Relaxed crystal structures

Li2Ni3F12 (R-3), relaxed in r2SCAN+U:
{"group": "R-3", "cell": {"a": 4.758, "c": 25.89}, "sites": [["Ni", "3a", 0, 0, 0], ["Ni", "6c", 0, 0, 0.417], ["Li", "6c", 0, 0, 0.1666], ["F", "18f", 0.326, 0.3579, 0.0436], ["F", "18f", 0.3385, 0.9774, 0.1229]]}

LiNi3F12 (P1), relaxed in r2SCAN+U:
{"group": "P1", "cell": {"a": 4.655, "b": 4.68, "c": 9.155, "alpha": 75.51, "beta": 89.99, "gamma": 60.97}, "sites": [["Li", "1a", 0, 0, 0], ["Ni", "1a", 0.1764, 0.6598, 0.4957], ["Ni", "1a", 0.6003, 0.8208, 0.7411], ["Ni", "1a", 0.7523, 0.4989, 0.2503], ["F", "1a", 0.0277, 0.2804, 0.1384], ["F", "1a", 0.1103, 0.4317, 0.376], ["F", "1a", 0.2434, 0.8864, 0.6155], ["F", "1a", 0.3232, 0.0386, 0.8524], ["F", "1a", 0.4216, 0.5573, 0.1366], ["F", "1a", 0.4665, 0.7303, 0.3746], ["F", "1a", 0.5469, 0.2178, 0.6196], ["F", "1a", 0.6499, 0.4356, 0.8525], ["F", "1a", 0.7067, 0.8824, 0.1384], ["F", "1a", 0.8037, 0.1025, 0.3717], ["F", "1a", 0.8863, 0.5908, 0.6167], ["F", "1a", 0.9292, 0.7661, 0.8544]]}

LiNi3F12 (R3), relaxed in r2SCAN+U:
{"group": "R3", "cell": {"a": 4.723, "c": 26.34}, "sites": [["Li", "3a", 0, 0, 0], ["Ni", "3a", 0, 0, 0.1656], ["Ni", "3a", 0, 0, 0.5812], ["Ni", "3a", 0, 0, 0.7502], ["F", "9b", 0.0112, 0.6522, 0.458], ["F", "9b", 0.0167, 0.7067, 0.6183], ["F", "9b", 0.0272, 0.344, 0.2067], ["F", "9b", 0.0375, 0.359, 0.3795]]}

Li3Ni4F18 (R3), relaxed in r2SCAN+U:
{"group": "R3", "cell": {"a": 4.795, "c": 39.128}, "sites": [["Ni", "3a", 0, 0, 0], ["Ni", "3a", 0, 0, 0.3881], ["Ni", "3a", 0, 0, 0.6121], ["Ni", "3a", 0, 0, 0.1669], ["Li", "3a", 0, 0, 0.7782], ["Li", "3a", 0, 0, 0.5003], ["Li", "3a", 0, 0, 0.8896], ["F", "9b", 0.3103, 0.3436, 0.0273], ["F", "9b", 0.3569, 0.9751, 0.0798], ["F", "9b", 0.3011, 0.3058, 0.1409], ["F", "9b", 0.3032, -0.0019, 0.1928], ["F", "9b", 0.3232, 0.3644, 0.2536], ["F", "9b", 0.3517, 0.9881, 0.3062]]}

Na3Ni4F18 (R3), relaxed in r2SCAN+U:
{"group": "R3", "cell": {"a": 5.103, "c": 41.514}, "sites": [["Ni", "3a", 0, 0, 0], ["Ni", "3a", 0, 0, 0.7159], ["Ni", "3a", 0, 0, 0.2842], ["Ni", "3a", 0, 0, 0.1685], ["Na", "3a", 0, 0, 0.4406], ["Na", "3a", 0, 0, 0.8272], ["Na", "3a", 0, 0, 0.5565], ["F", "9b", 0.7125, 0.654, 0.0245], ["F", "9b", 0.6303, 0.0389, 0.0731], ["F", "9b", 0.6986, 0.746, 0.1431], ["F", "9b", 0.7383, 0.0362, 0.1933], ["F", "9b", 0.0447, 0.2993, 0.2608], ["F", "9b", 0.9514, 0.6777, 0.3093]]}

Li3Ni4F18 (P1), relaxed in r2SCAN+U:
{"group": "P1", "cell": {"a": 4.752, "b": 4.767, "c": 13.301, "alpha": 80.05, "beta": 89.99, "gamma": 60.67}, "sites": [["Li", "1a", 0, 0, 0], ["Li", "1a", 0.1032, 0.7858, 0.3357], ["Li", "1a", 0.3827, 0.2257, 0.169], ["Ni", "1a", 0.2723, 0.4471, 0.8327], ["Ni", "1a", 0.4797, 0.0188, 0.507], ["Ni", "1a", 0.7165, 0.5608, 0.1695], ["Ni", "1a", 0.8758, 0.2328, 0.6702], ["F", "1a", 0.0485, 0.507, 0.2476], ["F", "1a", 0.1725, 0.043, 0.4306], ["F", "1a", 0.1799, 0.2683, 0.5897], ["F", "1a", 0.2295, 0.8158, 0.7518], ["F", "1a", 0.3055, 0.0929, 0.9079], ["F", "1a", 0.3873, 0.6074, 0.0917], ["F", "1a", 0.4333, 0.3791, 0.4326], ["F", "1a", 0.4407, 0.8163, 0.2476], ["F", "1a", 0.5274, 0.6482, 0.5877], ["F", "1a", 0.5707, 0.1946, 0.7501], ["F", "1a", 0.5865, 0.4112, 0.9092], ["F", "1a", 0.6917, 0.9157, 0.0914], ["F", "1a", 0.7348, 0.2099, 0.2479], ["F", "1a", 0.7671, 0.7863, 0.4321], ["F", "1a", 0.8177, 0.9866, 0.5902], ["F", "1a", 0.9319, 0.4827, 0.7495], ["F", "1a", 0.9911, 0.6859, 0.9082], ["F", "1a", 0.9961, 0.3075, 0.0917]]}

Li3Ni4F18 (P321), relaxed in r2SCAN+U:
{"group": "P321", "cell": {"a": 8.281, "c": 4.401}, "sites": [["Ni", "1a", 0, 0, 0], ["Ni", "3f", 0.6766, 0, 0.5], ["Li", "3e", 0.3749, 0, 0], ["F", "6g", 0.1087, 0.8865, 0.7405], ["F", "6g", 0.4214, 0.223, 0.7364], ["F", "6g", 0.4769, 0.8959, 0.7241]]}
